Relaxed structures from a DFT study of Cl on O's site in amorphous In-Ga-Zn oxide (In:Ga:Zn = 1:3:2)

They can include metastable forms and reference structures, such as a clean host or a free molecule. Learned potentials proposed many of the starting structures, and made any amorphous part.

A periodic cell (ClGa36In12O95Zn24, charge +1), relaxed in r2SCAN:
168
Lattice="12.8947 0 0 0 12.8947 0 0 0 12.8947" pbc="T T T"
O 6.66 10.053 0.028
O 9.419 10.747 0.018
O 11.656 0.188 0.107
Ga 10.613 4.457 0.249
O 9.648 2.87 0.308
O 11.22 8.379 0.273
O 6.275 6.886 0.474
O 6.282 12.691 0.577
Zn 3.482 3.177 0.741
O 3.309 7.337 0.729
O 6.995 2.878 0.764
Ga 0.708 4.912 0.822
O 12.206 3.715 0.923
In 5.145 8.504 1.083
O 4.143 10.331 1.136
O 0.914 9.684 1.231
Zn 2.311 11.138 1.211
Ga 7.685 11.426 1.177
In 6.672 4.946 1.358
Ga 10.136 9.611 1.389
O 8.949 0.023 1.479
Ga 6.142 1.366 1.472
O 0.316 6.573 1.531
O 10.273 5.715 1.558
Ga 10.739 12.551 1.645
O 2.205 4.318 1.656
Ga 11.492 7.089 1.689
Zn 1.812 7.912 1.752
O 0.897 1.518 1.952
Zn 8.867 1.953 2.047
O 4.474 1.984 2.079
O 8.467 9.791 2.13
O 11.307 10.869 2.072
O 5.043 4.649 2.692
In 12.173 2.549 2.836
Zn 4.674 11.326 2.846
O 2.926 12.199 2.782
Zn 2.508 1.17 2.925
O 10.996 8.368 2.879
O 7.171 1.512 3.027
O 7.859 5.286 3.029
O 6.567 11.304 2.954
O 11.22 0.619 3.138
O 4.995 7.854 3.129
Ga 9.652 4.994 3.203
O 10.027 3.155 3.303
In 12.694 9.821 3.251
Ga 1.877 4.335 3.447
Ga 4.426 6.174 3.548
Ga 4.665 3.054 3.63
O 1.45 8.576 3.576
O 0.071 4.346 3.704
Ga 7.958 10.391 3.777
O 2.619 5.961 3.869
O 2.824 2.888 4.064
O 0.644 11.576 4.082
O 10.699 5.94 4.384
O 8.701 12.025 4.379
Ga 12.377 0.052 4.474
Ga 7.397 0.44 4.47
O 4.008 10.671 4.633
O 0.04 1.746 4.731
Zn 7.033 5.385 4.755
Zn 4.607 8.827 4.778
Ga 2.39 11.586 4.789
Ga 1.778 7.343 4.855
In 10.419 7.951 4.989
O 8.921 9.462 5.024
O 5.509 2.495 5.106
O 5.166 5.638 5.191
O 11.643 9.668 5.173
Zn 9.56 2.846 5.333
Ga 12.237 5.043 5.286
O 2.714 0.404 5.464
O 0.372 6.608 5.733
In 9.999 11.102 5.707
O 6.124 12.677 5.725
O 8.187 1.518 5.835
O 8.322 4.337 5.755
O 3.327 7.735 5.799
Cl 7.831 7.149 5.939
O 5.933 9.368 6.15
O 11.709 12.24 6.087
In 1.442 2.138 6.155
O 10.894 4.011 6.239
Zn 5.133 11.098 6.216
Zn 6.931 3.108 6.297
In 4.438 1.164 6.367
O 1.786 10.58 6.408
Zn 12.814 10.436 6.476
O 0.501 4.081 6.6
Ga 4.269 6.367 6.612
Zn 9.549 5.503 6.85
O 10.725 7.144 6.935
O 3.185 2.667 7.058
Zn 1.13 5.735 7.433
In 7.406 0.21 7.46
O 9.24 11.827 7.52
Ga 11.883 3.182 7.641
Ga 6.496 8.572 7.649
O 0.079 1.624 7.726
O 3.086 5.524 7.701
Zn 11.321 0.268 7.758
O 5.503 6.929 7.943
O 4.132 11.176 7.898
O 10.414 1.951 8.049
O 6.29 3.816 7.952
Ga 2.604 10.154 7.986
O 5.451 1.011 8.131
Ga 11.854 7.742 8.248
O 8.242 8.86 8.249
O 12.287 9.579 8.184
Ga 3.157 3.845 8.409
O 2.918 8.463 8.627
Zn 6.862 5.449 8.657
Ga 8.528 10.653 8.746
O 6.862 11.426 8.693
O 8.755 5.905 8.792
O 0.404 6.781 8.831
O 7.769 1.506 8.99
O 11.727 4.334 9.064
Ga 6.129 2.397 9.165
Ga 5.239 10.918 9.341
Ga 4.417 7.665 9.401
Ga 9.003 7.662 9.435
O 5.647 9.068 9.362
O 11.975 12.352 9.428
O 1.738 3.526 9.512
Zn 0.363 1.069 9.584
Ga 9.419 1.88 9.566
O 1.7 10.713 9.579
Ga 12.741 10.685 9.596
O 4.35 3.297 9.752
O 10.777 7.624 9.772
O 2.192 0.581 9.893
Zn 10.117 4.955 9.904
Zn 1.659 7.716 9.979
O 9.284 10.444 10.326
O 6.07 5.874 10.451
Zn 2.835 2.24 10.609
O 9.277 3.388 10.616
In 0.18 4.224 10.636
O 3.385 6.842 10.651
Ga 2.554 11.937 10.76
O 4.355 11.43 10.867
O 9.758 0.738 10.951
O 6.515 2.964 10.972
Ga 5.249 4.305 11.036
O 8.217 7.833 11.099
O 12.689 2.158 11.242
O 12.176 10.498 11.346
Zn 11.685 7.225 11.414
In 10.532 11.799 11.384
O 0.555 8.021 11.52
O 11.273 5.31 11.629
Ga 7.18 6.542 11.804
Zn 8.175 9.676 11.764
Ga 8.046 3.245 12.043
O 1.43 5.224 12.047
Zn 10.918 1.803 12.075
Ga 3.112 6.08 12.304
O 2.669 1.983 12.448
O 1.799 12.004 12.441
O 8.029 5.07 12.544
O 4.361 4.667 12.576
Ga 12.869 9.377 12.593
Zn 5.171 11.333 12.615
In 0.862 1 12.843

A periodic cell (ClGa36In12O95Zn24, charge +1), relaxed in HSE06:
168
Lattice="12.8947 0 0 0 12.8947 0 0 0 12.8947" pbc="T T T"
O 6.672 10.06 0.039
O 9.442 10.742 0.019
O 11.666 0.182 0.117
O 9.658 2.88 0.297
Ga 10.629 4.455 0.258
O 11.222 8.384 0.277
O 6.266 6.886 0.484
O 6.291 12.696 0.584
Zn 3.48 3.179 0.73
O 3.299 7.343 0.701
O 7.021 2.884 0.785
Ga 0.71 4.91 0.82
O 12.211 3.716 0.936
In 5.124 8.489 1.087
O 4.152 10.32 1.131
O 0.908 9.686 1.218
Zn 2.318 11.133 1.206
Ga 7.68 11.422 1.187
In 6.702 4.957 1.374
Ga 10.151 9.619 1.391
O 8.958 0.012 1.485
Ga 6.157 1.369 1.473
O 0.308 6.566 1.52
O 10.285 5.714 1.558
Ga 10.747 12.546 1.647
O 2.202 4.318 1.652
Ga 11.493 7.095 1.682
Zn 1.795 7.911 1.726
O 0.897 1.524 1.943
Zn 8.868 1.949 2.042
O 4.495 1.997 2.062
O 8.487 9.795 2.126
O 11.316 10.87 2.086
O 5.073 4.66 2.699
In 12.186 2.542 2.839
Zn 4.671 11.31 2.849
O 2.926 12.199 2.786
Zn 2.498 1.167 2.933
O 11.015 8.366 2.88
O 6.57 11.274 2.945
O 7.176 1.493 3.033
O 7.883 5.317 3.027
O 11.234 0.624 3.132
O 4.976 7.853 3.126
Ga 9.668 4.999 3.202
O 10.033 3.161 3.302
In 12.7 9.821 3.253
Ga 1.883 4.323 3.441
Ga 4.676 3.055 3.611
Ga 4.431 6.17 3.555
O 1.431 8.555 3.562
O 0.081 4.324 3.715
Ga 7.969 10.385 3.766
O 2.629 5.943 3.865
O 2.843 2.886 4.04
O 0.646 11.569 4.091
O 10.706 5.943 4.388
O 8.692 12.013 4.393
Ga 12.375 0.043 4.471
Ga 7.404 0.439 4.483
O 4.001 10.673 4.638
O 0.072 1.724 4.721
Zn 7.053 5.428 4.75
Ga 1.776 7.325 4.833
Zn 4.596 8.827 4.785
Ga 2.392 11.596 4.798
In 10.437 7.956 4.979
O 8.933 9.451 5.006
O 5.503 2.514 5.102
O 5.182 5.665 5.196
O 11.641 9.675 5.166
Zn 9.547 2.864 5.33
Ga 12.239 5.03 5.287
O 2.719 0.408 5.477
O 8.313 4.35 5.748
O 0.384 6.583 5.716
In 9.986 11.09 5.709
O 6.119 12.684 5.723
O 8.183 1.519 5.845
O 3.316 7.719 5.785
Cl 7.84 7.166 5.976
O 11.682 12.242 6.072
In 1.424 2.124 6.179
O 10.889 4.018 6.248
O 5.921 9.359 6.162
Zn 5.137 11.097 6.218
In 4.437 1.188 6.35
Zn 6.929 3.117 6.296
O 1.779 10.602 6.415
Zn 12.807 10.447 6.47
O 0.486 4.067 6.609
Ga 4.265 6.37 6.612
Zn 9.55 5.522 6.844
O 10.733 7.166 6.921
O 3.166 2.662 7.056
Zn 1.127 5.734 7.423
In 7.395 0.209 7.458
O 9.214 11.807 7.505
O 0.063 1.628 7.732
Ga 11.87 3.185 7.651
O 3.086 5.507 7.683
Ga 6.479 8.578 7.667
Zn 11.318 0.275 7.75
O 4.125 11.177 7.9
O 6.351 3.804 7.981
O 5.484 6.936 7.953
Ga 2.592 10.174 7.989
O 5.462 1.04 8.097
O 10.404 1.952 8.061
Ga 11.844 7.763 8.245
O 12.296 9.591 8.184
O 8.218 8.86 8.279
Ga 3.155 3.838 8.407
O 2.897 8.478 8.613
Zn 6.87 5.456 8.674
Ga 8.507 10.656 8.749
O 6.841 11.42 8.673
O 8.772 5.909 8.803
O 0.39 6.795 8.805
O 7.758 1.44 9.033
O 11.735 4.316 9.088
Ga 6.147 2.388 9.174
Ga 5.226 10.925 9.34
Ga 4.386 7.686 9.386
Ga 8.999 7.661 9.447
O 5.62 9.075 9.364
O 11.984 12.351 9.408
O 1.75 3.535 9.524
Zn 0.363 1.051 9.587
Ga 9.406 1.86 9.573
O 1.7 10.723 9.587
Ga 12.742 10.693 9.596
O 4.36 3.293 9.738
O 10.772 7.663 9.769
O 2.194 0.577 9.896
Zn 10.115 4.927 9.915
Zn 1.641 7.712 9.966
O 9.255 10.477 10.331
O 6.078 5.858 10.463
Zn 2.845 2.233 10.604
O 9.243 3.374 10.605
In 0.186 4.194 10.647
O 3.375 6.855 10.639
Ga 2.558 11.941 10.766
O 9.795 0.728 10.946
O 4.359 11.441 10.869
O 6.503 2.948 10.992
Ga 5.249 4.296 11.03
O 8.209 7.828 11.106
O 12.701 2.15 11.255
O 12.175 10.512 11.342
Zn 11.682 7.217 11.399
In 10.524 11.789 11.392
O 0.54 8.032 11.508
O 11.273 5.302 11.633
Ga 7.168 6.545 11.813
Zn 8.182 9.674 11.775
Ga 8.041 3.253 12.05
O 1.415 5.226 12.042
Zn 10.925 1.787 12.088
Ga 3.102 6.081 12.283
O 2.66 1.987 12.442
O 1.808 12.019 12.444
O 4.333 4.667 12.545
O 8.013 5.073 12.552
Ga 12.858 9.38 12.584
Zn 5.189 11.331 12.616
In 0.87 0.999 12.846

A periodic cell (ClGa36In12O95Zn24, charge -1), relaxed in r2SCAN:
168
Lattice="12.8947 0 0 0 12.8947 0 0 0 12.8947" pbc="T T T"
O 11.586 0.17 0.149
O 9.305 10.694 0.142
O 6.611 9.939 0.212
O 9.592 2.848 0.346
Ga 10.518 4.457 0.299
O 11.163 8.381 0.307
O 6.245 6.792 0.472
O 6.809 2.828 0.577
O 3.251 7.371 0.61
O 6.305 12.604 0.561
Zn 3.451 3.171 0.702
O 12.156 3.714 0.939
Ga 0.667 4.898 0.874
In 5.106 8.456 1.019
O 4.1 10.323 1.144
O 0.897 9.691 1.205
Zn 2.304 11.157 1.171
Ga 6.126 1.312 1.381
In 6.741 4.907 1.397
Ga 7.677 11.447 1.38
Ga 10.065 9.618 1.535
O 8.901 0.073 1.643
O 10.253 5.7 1.631
O 0.296 6.58 1.552
O 2.215 4.353 1.659
Ga 11.458 7.071 1.695
Zn 1.815 7.908 1.717
Ga 10.68 12.579 1.72
O 0.889 1.517 1.923
O 4.45 1.959 1.993
O 11.302 10.88 2.082
Zn 8.727 2.234 2.203
O 8.465 9.913 2.418
O 8.09 4.104 2.675
O 5.091 4.655 2.736
Zn 4.645 11.371 2.82
O 2.897 12.207 2.781
Zn 2.51 1.181 2.889
In 12.203 2.529 2.872
O 11.034 8.382 2.893
O 7.018 1.461 3.017
O 4.84 7.841 3.051
O 6.52 11.435 3.052
O 11.259 0.568 3.209
In 12.742 9.851 3.213
Ga 9.577 4.933 3.3
Cl 7.901 6.973 3.286
Ga 4.744 2.999 3.542
O 10.259 3.128 3.515
Ga 1.975 4.326 3.468
O 1.461 8.545 3.545
O 0.172 4.315 3.724
Ga 4.563 6.145 3.674
O 2.892 2.836 4.012
O 2.736 5.904 4.014
Ga 7.656 10.249 4.063
O 0.68 11.551 4.147
Ga 7.339 0.36 4.424
O 10.772 5.887 4.371
Ga 12.404 0.025 4.525
Zn 4.577 8.885 4.633
O 8.538 11.837 4.631
O 0.113 1.707 4.744
O 4.032 10.721 4.679
Ga 1.822 7.333 4.845
Ga 2.416 11.603 4.868
In 10.641 7.877 4.97
O 5.481 2.577 5.112
O 11.686 9.689 5.161
Ga 12.248 4.984 5.263
O 8.986 9.227 5.298
Zn 9.561 2.848 5.378
O 5.309 5.9 5.354
O 6.429 9.535 5.431
Zn 7.242 6.217 5.461
O 2.713 0.403 5.551
O 8.344 4.625 5.635
O 0.339 6.639 5.663
O 6.074 12.694 5.747
O 8.142 1.574 5.752
O 3.327 7.901 5.8
In 10.017 11.025 5.782
Zn 6.94 3.333 6.088
O 11.707 12.218 6.124
In 1.432 2.127 6.215
Zn 5.284 10.98 6.235
In 4.449 1.23 6.349
O 10.852 4.022 6.31
Ga 7.668 8.327 6.416
Zn 12.842 10.453 6.499
O 1.808 10.606 6.478
O 0.453 4.088 6.617
Ga 4.251 6.585 6.734
Zn 9.586 5.498 6.942
O 10.681 7.167 6.959
O 3.16 2.698 7.082
In 7.383 0.235 7.433
Zn 1.051 5.788 7.396
O 2.982 5.55 7.536
O 9.255 11.84 7.574
Ga 11.853 3.187 7.689
Zn 11.274 0.242 7.787
O 0.048 1.638 7.755
O 6.454 3.891 7.872
O 4.3 10.863 7.889
Ga 2.642 10.088 8.021
O 5.453 1.086 8.105
O 10.392 1.934 8.066
O 5.426 7.021 8.069
O 8.326 8.898 8.131
O 12.263 9.618 8.203
Ga 11.797 7.794 8.295
Ga 3.094 3.948 8.377
Zn 6.74 5.622 8.588
O 2.944 8.43 8.7
O 6.808 11.401 8.651
O 8.725 5.923 8.795
O 0.352 6.819 8.806
Ga 8.465 10.656 8.767
O 7.763 1.473 8.995
Ga 6.174 2.491 9.064
O 11.667 4.348 9.102
Ga 8.928 7.698 9.417
O 11.985 12.357 9.433
O 1.693 3.601 9.507
Ga 5.288 10.745 9.461
Zn 0.329 1.057 9.607
Ga 9.406 1.817 9.586
Ga 4.517 7.737 9.553
O 1.726 10.75 9.588
Ga 12.761 10.71 9.628
O 4.334 3.385 9.66
O 10.712 7.689 9.79
O 2.178 0.626 9.859
Zn 10.03 4.938 9.951
Zn 1.664 7.643 9.987
O 5.527 9.096 10.21
O 9.115 10.454 10.409
Zn 2.834 2.297 10.543
O 6.064 5.9 10.466
O 3.341 6.699 10.58
O 9.301 3.312 10.651
In 0.116 4.205 10.678
Ga 2.589 12.004 10.752
O 6.519 3.045 10.851
O 4.395 11.614 10.867
O 9.733 0.666 10.967
Ga 5.216 4.34 10.994
O 8.231 7.812 11.123
O 12.611 2.141 11.244
Zn 11.599 7.216 11.428
O 12.12 10.495 11.357
O 0.481 8.016 11.487
In 10.432 11.726 11.49
O 11.188 5.309 11.66
Ga 7.183 6.514 11.81
Zn 8.025 9.632 11.835
Ga 7.998 3.222 12.024
Zn 10.834 1.779 12.12
O 1.343 5.215 12.077
Ga 3.052 6.041 12.26
O 2.58 2.04 12.382
O 1.771 12.038 12.415
O 4.286 4.633 12.522
O 8.085 5.051 12.519
Ga 12.801 9.347 12.599
Zn 5.188 11.241 12.594
In 0.806 1.012 12.819

A periodic cell (ClGa36In12O95Zn24, charge -1), relaxed in HSE06:
168
Lattice="12.8947 0 0 0 12.8947 0 0 0 12.8947" pbc="T T T"
O 9.308 10.669 0.144
O 11.587 0.16 0.158
O 6.601 9.923 0.216
O 9.612 2.86 0.337
Ga 10.552 4.453 0.3
O 11.165 8.389 0.309
O 6.242 6.789 0.482
O 6.855 2.82 0.605
O 3.255 7.372 0.601
O 6.311 12.602 0.569
Zn 3.455 3.172 0.699
Ga 0.678 4.902 0.866
O 12.174 3.72 0.952
In 5.103 8.452 1.023
O 4.093 10.312 1.139
O 0.882 9.695 1.198
Zn 2.301 11.155 1.169
Ga 6.145 1.306 1.39
In 6.766 4.917 1.407
Ga 7.672 11.44 1.395
O 0.294 6.579 1.537
Ga 10.068 9.623 1.549
O 8.907 0.05 1.629
O 10.274 5.706 1.618
O 2.213 4.349 1.658
Ga 11.466 7.084 1.683
Zn 1.804 7.916 1.694
Ga 10.683 12.576 1.727
O 0.884 1.522 1.917
O 4.478 1.967 1.987
O 11.303 10.88 2.098
Zn 8.721 2.261 2.186
O 8.472 9.916 2.428
O 8.112 4.133 2.686
O 5.116 4.659 2.737
Zn 4.627 11.351 2.822
O 2.888 12.209 2.788
Zn 2.498 1.18 2.897
In 12.216 2.528 2.881
O 11.038 8.38 2.891
O 7.047 1.446 3.021
O 4.845 7.839 3.048
O 6.504 11.399 3.035
O 11.27 0.575 3.204
In 12.74 9.847 3.219
Ga 9.618 4.943 3.277
Cl 7.921 6.987 3.279
Ga 4.751 3.005 3.534
O 10.276 3.139 3.512
Ga 1.977 4.321 3.463
O 1.44 8.531 3.535
O 0.18 4.301 3.739
Ga 4.563 6.144 3.664
O 2.908 2.841 3.993
O 2.74 5.899 3.993
Ga 7.645 10.259 4.062
O 0.678 11.539 4.156
O 10.777 5.899 4.375
Ga 12.406 0.017 4.517
Ga 7.357 0.392 4.459
Zn 4.587 8.878 4.64
O 8.528 11.845 4.625
O 0.153 1.682 4.731
O 4.018 10.712 4.685
Ga 1.826 7.323 4.826
Ga 2.412 11.607 4.882
In 10.617 7.889 4.96
O 5.485 2.57 5.101
O 11.667 9.693 5.154
Ga 12.254 4.988 5.269
O 5.305 5.898 5.343
O 8.98 9.24 5.301
Zn 9.548 2.89 5.372
Zn 7.24 6.211 5.427
O 6.428 9.54 5.435
O 2.722 0.402 5.568
O 8.333 4.623 5.668
O 0.363 6.619 5.659
O 8.145 1.585 5.775
O 3.329 7.877 5.783
In 9.999 11.035 5.775
O 6.08 12.703 5.754
Zn 6.927 3.329 6.115
O 11.682 12.222 6.104
In 1.421 2.118 6.231
Zn 5.277 10.989 6.229
In 4.449 1.244 6.344
O 10.857 4.04 6.319
Ga 7.67 8.334 6.418
Zn 12.826 10.451 6.494
O 1.792 10.621 6.488
O 0.448 4.078 6.624
Ga 4.248 6.568 6.726
Zn 9.587 5.517 6.943
O 10.684 7.187 6.944
O 3.15 2.695 7.074
In 7.371 0.229 7.446
Zn 1.061 5.787 7.392
O 2.989 5.531 7.535
O 9.223 11.823 7.559
Ga 11.85 3.196 7.694
Zn 11.29 0.256 7.773
O 0.043 1.646 7.754
O 6.458 3.883 7.9
O 4.29 10.872 7.889
Ga 2.631 10.11 8.025
O 5.458 1.102 8.089
O 10.396 1.938 8.078
O 5.408 7.007 8.069
O 8.318 8.897 8.141
O 12.268 9.623 8.206
Ga 11.789 7.806 8.289
Ga 3.097 3.933 8.379
Zn 6.739 5.622 8.599
O 2.926 8.445 8.681
O 6.797 11.405 8.657
O 8.732 5.923 8.802
O 0.342 6.829 8.787
Ga 8.449 10.654 8.77
O 7.759 1.452 9.009
Ga 6.18 2.481 9.08
O 11.68 4.332 9.124
Ga 8.924 7.695 9.42
O 12.008 12.361 9.399
O 1.704 3.597 9.516
Ga 4.491 7.756 9.527
Ga 5.275 10.755 9.458
Zn 0.338 1.048 9.604
Ga 9.402 1.804 9.589
Ga 12.756 10.717 9.627
O 1.721 10.753 9.599
O 4.336 3.375 9.662
O 10.706 7.699 9.782
O 2.184 0.62 9.866
Zn 10.036 4.92 9.959
Zn 1.651 7.648 9.974
O 5.504 9.102 10.185
O 9.091 10.473 10.413
O 6.068 5.878 10.476
Zn 2.841 2.286 10.55
O 9.282 3.3 10.646
O 3.333 6.726 10.575
In 0.13 4.182 10.685
Ga 2.587 12.003 10.76
O 6.505 3.018 10.876
O 4.391 11.612 10.873
O 9.765 0.651 10.954
Ga 5.217 4.327 10.993
O 8.215 7.803 11.117
O 12.624 2.135 11.259
Zn 11.601 7.216 11.414
O 12.107 10.513 11.353
O 0.468 8.039 11.477
In 10.407 11.711 11.512
O 11.199 5.305 11.662
Ga 7.168 6.512 11.815
Zn 8.024 9.619 11.844
Ga 7.999 3.229 12.027
Zn 10.839 1.758 12.126
O 1.341 5.22 12.068
Ga 3.054 6.05 12.245
O 2.576 2.038 12.388
O 1.77 12.051 12.419
O 4.268 4.633 12.5
O 8.064 5.051 12.523
Ga 12.786 9.36 12.592
Zn 5.192 11.24 12.603
In 0.811 1.013 12.824
